Relaxed structures: Ca2Zn3Al

In Ca2Zn3Al, one Zn atom in 18 was replaced by Mg or Au. All runs used one cell of 36 atoms, in which the atoms and the lattice relaxed.

Mg substituting for Zn in Ca2Zn3Al (P63/mmc), 1 in 18, relaxed in r2SCAN:
{"group": "C2", "cell": {"a": 16.927, "b": 9.754, "c": 10.451, "beta": 122.68}, "sites": [["Al", "4c", 0.0832, 0.0835, 0.2495], ["Al", "4c", 0.086, 0.579, 0.7583], ["Al", "4c", 0.2497, 0.5831, 0.2493], ["Ca", "4c", 0.0636, 0.4172, 0.1921], ["Ca", "4c", 0.0641, 0.2494, 0.6926], ["Ca", "4c", 0.1037, 0.7506, 0.3044], ["Ca", "4c", 0.1047, 0.9195, 0.8138], ["Ca", "4c", 0.2319, 0.9169, 0.1943], ["Ca", "4c", 0.2343, 0.7503, 0.6961], ["Mg", "2b", 0, 0.7495, 0.5], ["Zn", "2a", 0, 0.9159, 0], ["Zn", "4c", 0.0822, 0.6685, 0.0013], ["Zn", "4c", 0.084, 0.1684, 0], ["Zn", "4c", 0.0841, 0.001, 0.4999], ["Zn", "4c", 0.0852, 0.4961, 0.4995], ["Zn", "4c", 0.1648, 0.2521, 0.4996], ["Zn", "4c", 0.1665, 0.4132, 0.0002], ["Zn", "4c", 0.2481, 0.169, 0.9988], ["Zn", "4c", 0.2487, 0.4996, 0.4997]]}

Mg substituting for Zn in Ca2Zn3Al (P63/mmc), 1 in 18, relaxed in PBEsol:
{"group": "C2", "cell": {"a": 16.781, "b": 9.682, "c": 10.381, "beta": 122.61}, "sites": [["Al", "4c", 0.0832, 0.9167, 0.7494], ["Al", "4c", 0.086, 0.412, 0.2581], ["Al", "4c", 0.2496, 0.4163, 0.7492], ["Ca", "4c", 0.0635, 0.2504, 0.6917], ["Ca", "4c", 0.064, 0.0828, 0.1924], ["Ca", "4c", 0.1038, 0.5838, 0.8048], ["Ca", "4c", 0.1048, 0.753, 0.3141], ["Ca", "4c", 0.2318, 0.7501, 0.694], ["Ca", "4c", 0.2342, 0.5835, 0.1957], ["Mg", "2a", 0, 0.5841, 0], ["Zn", "2b", 0, 0.7482, 0.5], ["Zn", "4c", 0.0819, 0.5023, 0.5011], ["Zn", "4c", 0.0835, 0.8354, 0], ["Zn", "4c", 0.0844, 0.002, 0.5001], ["Zn", "4c", 0.0854, 0.3289, 0.9996], ["Zn", "4c", 0.1652, 0.0861, 0.9996], ["Zn", "4c", 0.1666, 0.2457, 0.5004], ["Zn", "4c", 0.2477, 0.0026, 0.4989], ["Zn", "4c", 0.2483, 0.3322, 0.9997]]}

Mg substituting for Zn in Ca2Zn3Al (P63/mmc), 1 in 18, relaxed in HSEsol:
{"group": "C2", "cell": {"a": 16.918, "b": 9.762, "c": 10.47, "beta": 122.6}, "sites": [["Al", "4c", 0.0833, 0.9168, 0.7494], ["Al", "4c", 0.0857, 0.4122, 0.2575], ["Al", "4c", 0.2496, 0.4164, 0.7493], ["Ca", "4c", 0.0637, 0.2505, 0.6923], ["Ca", "4c", 0.0642, 0.0828, 0.193], ["Ca", "4c", 0.1035, 0.5839, 0.8044], ["Ca", "4c", 0.1044, 0.7527, 0.313], ["Ca", "4c", 0.232, 0.7502, 0.6944], ["Ca", "4c", 0.2343, 0.5836, 0.1963], ["Mg", "2a", 0, 0.5829, 0], ["Zn", "2b", 0, 0.7487, 0.5], ["Zn", "4c", 0.082, 0.5022, 0.501], ["Zn", "4c", 0.0836, 0.8349, 0], ["Zn", "4c", 0.0843, 0.0019, 0.5001], ["Zn", "4c", 0.0854, 0.3288, 0.9996], ["Zn", "4c", 0.165, 0.0858, 0.9996], ["Zn", "4c", 0.1665, 0.2463, 0.5], ["Zn", "4c", 0.2481, 0.0025, 0.4991], ["Zn", "4c", 0.2486, 0.3327, 0.9998]]}

Mg substituting for Zn in Ca2Zn3Al (P63/mmc), 1 in 18, relaxed in HSE06:
{"group": "C2", "cell": {"a": 17.136, "b": 9.883, "c": 10.601, "beta": 122.61}, "sites": [["Al", "4c", 0.0833, 0.0835, 0.2495], ["Al", "4c", 0.0857, 0.5793, 0.7572], ["Al", "4c", 0.2497, 0.5832, 0.2495], ["Ca", "4c", 0.0638, 0.4172, 0.1925], ["Ca", "4c", 0.0643, 0.2496, 0.6932], ["Ca", "4c", 0.1034, 0.7506, 0.3044], ["Ca", "4c", 0.1042, 0.9192, 0.8124], ["Ca", "4c", 0.232, 0.9169, 0.1946], ["Ca", "4c", 0.2342, 0.7504, 0.6964], ["Mg", "2b", 0, 0.7489, 0.5], ["Zn", "2a", 0, 0.9154, 0], ["Zn", "4c", 0.0821, 0.6687, 0.0011], ["Zn", "4c", 0.0835, 0.0005, 0.5], ["Zn", "4c", 0.0842, 0.1685, 0], ["Zn", "4c", 0.0853, 0.4957, 0.4996], ["Zn", "4c", 0.1649, 0.2524, 0.4996], ["Zn", "4c", 0.1665, 0.4134, 0.9999], ["Zn", "4c", 0.2481, 0.1691, 0.999], ["Zn", "4c", 0.2487, 0.4996, 0.4998]]}

Au substituting for Zn in Ca2Zn3Al (P63/mmc), 1 in 18, relaxed in r2SCAN:
{"group": "C2", "cell": {"a": 16.799, "b": 9.74, "c": 10.392, "beta": 122.62}, "sites": [["Al", "4c", 0.0834, 0.917, 0.7495], ["Al", "4c", 0.0835, 0.4152, 0.2508], ["Al", "4c", 0.2495, 0.4167, 0.7497], ["Au", "2a", 0, 0.5859, 0], ["Ca", "4c", 0.0644, 0.25, 0.6926], ["Ca", "4c", 0.0644, 0.0837, 0.1933], ["Ca", "4c", 0.1019, 0.5834, 0.8084], ["Ca", "4c", 0.1021, 0.7495, 0.306], ["Ca", "4c", 0.2296, 0.5831, 0.1916], ["Ca", "4c", 0.2305, 0.7498, 0.6921], ["Zn", "2b", 0, 0.7478, 0.5], ["Zn", "4c", 0.0819, 0.5008, 0.5001], ["Zn", "4c", 0.0821, 0.836, 0.9998], ["Zn", "4c", 0.0845, 0.3313, 0.9998], ["Zn", "4c", 0.0849, 0.001, 0.5004], ["Zn", "4c", 0.1669, 0.2474, 0.5003], ["Zn", "4c", 0.1675, 0.0861, 0.9999], ["Zn", "4c", 0.2491, 0.3318, 0.0001], ["Zn", "4c", 0.2493, 0.0002, 0.5005]]}

Au substituting for Zn in Ca2Zn3Al (P63/mmc), 1 in 18, relaxed in PBEsol:
{"group": "C2", "cell": {"a": 16.667, "b": 9.659, "c": 10.326, "beta": 122.56}, "sites": [["Al", "4c", 0.0834, 0.917, 0.7495], ["Al", "4c", 0.0836, 0.4154, 0.2509], ["Al", "4c", 0.2496, 0.4168, 0.7497], ["Au", "2a", 0, 0.5854, 0], ["Ca", "4c", 0.0643, 0.0838, 0.1928], ["Ca", "4c", 0.0643, 0.25, 0.6922], ["Ca", "4c", 0.1021, 0.5835, 0.8087], ["Ca", "4c", 0.1022, 0.7496, 0.3064], ["Ca", "4c", 0.2296, 0.5832, 0.1912], ["Ca", "4c", 0.2303, 0.7498, 0.6916], ["Zn", "2b", 0, 0.747, 0.5], ["Zn", "4c", 0.0816, 0.5013, 0.5001], ["Zn", "4c", 0.0818, 0.8352, 0.9998], ["Zn", "4c", 0.0849, 0.331, 0.9999], ["Zn", "4c", 0.0852, 0.0014, 0.5003], ["Zn", "4c", 0.1669, 0.2466, 0.5003], ["Zn", "4c", 0.1674, 0.0868, 0.9999], ["Zn", "4c", 0.2488, 0.3315, 0.0002], ["Zn", "4c", 0.2488, 0.0008, 0.5004]]}

Au substituting for Zn in Ca2Zn3Al (P63/mmc), 1 in 18, relaxed in HSEsol:
{"group": "C2", "cell": {"a": 16.801, "b": 9.732, "c": 10.413, "beta": 122.55}, "sites": [["Al", "4c", 0.0834, 0.416, 0.2503], ["Al", "4c", 0.0834, 0.917, 0.7498], ["Al", "4c", 0.2497, 0.4168, 0.7499], ["Au", "2a", 0, 0.5848, 0], ["Ca", "4c", 0.0644, 0.0838, 0.1934], ["Ca", "4c", 0.0646, 0.2501, 0.6929], ["Ca", "4c", 0.1018, 0.5834, 0.8083], ["Ca", "4c", 0.1019, 0.7492, 0.3055], ["Ca", "4c", 0.2296, 0.5831, 0.1916], ["Ca", "4c", 0.2305, 0.7499, 0.6924], ["Zn", "2b", 0, 0.7476, 0.5], ["Zn", "4c", 0.0816, 0.8342, 0.9998], ["Zn", "4c", 0.0818, 0.5009, 0.5002], ["Zn", "4c", 0.0846, 0.3326, 0.9998], ["Zn", "4c", 0.085, 0.0011, 0.5003], ["Zn", "4c", 0.1669, 0.2473, 0.5], ["Zn", "4c", 0.1674, 0.0865, 0.9999], ["Zn", "4c", 0.2491, 0.3315, 0.0001], ["Zn", "4c", 0.2491, 0.0004, 0.5004]]}

Au substituting for Zn in Ca2Zn3Al (P63/mmc), 1 in 18, relaxed in HSE06:
{"group": "C2", "cell": {"a": 17.021, "b": 9.859, "c": 10.542, "beta": 122.58}, "sites": [["Al", "4c", 0.0833, 0.416, 0.25], ["Al", "4c", 0.0834, 0.9169, 0.7498], ["Al", "4c", 0.2498, 0.4167, 0.7499], ["Au", "2a", 0, 0.585, 0], ["Ca", "4c", 0.0645, 0.0839, 0.1936], ["Ca", "4c", 0.0647, 0.2501, 0.6932], ["Ca", "4c", 0.1018, 0.7492, 0.3051], ["Ca", "4c", 0.1018, 0.5833, 0.8081], ["Ca", "4c", 0.2297, 0.5831, 0.1919], ["Ca", "4c", 0.2306, 0.7499, 0.6926], ["Zn", "2b", 0, 0.7476, 0.5], ["Zn", "4c", 0.0816, 0.8344, 0.9998], ["Zn", "4c", 0.0819, 0.5008, 0.5001], ["Zn", "4c", 0.0845, 0.3327, 0.9998], ["Zn", "4c", 0.0849, 0.001, 0.5003], ["Zn", "4c", 0.1669, 0.2475, 0.5], ["Zn", "4c", 0.1675, 0.0863, 0.9999], ["Zn", "4c", 0.2492, 0.3315, 0.0001], ["Zn", "4c", 0.2492, 0.0004, 0.5004]]}
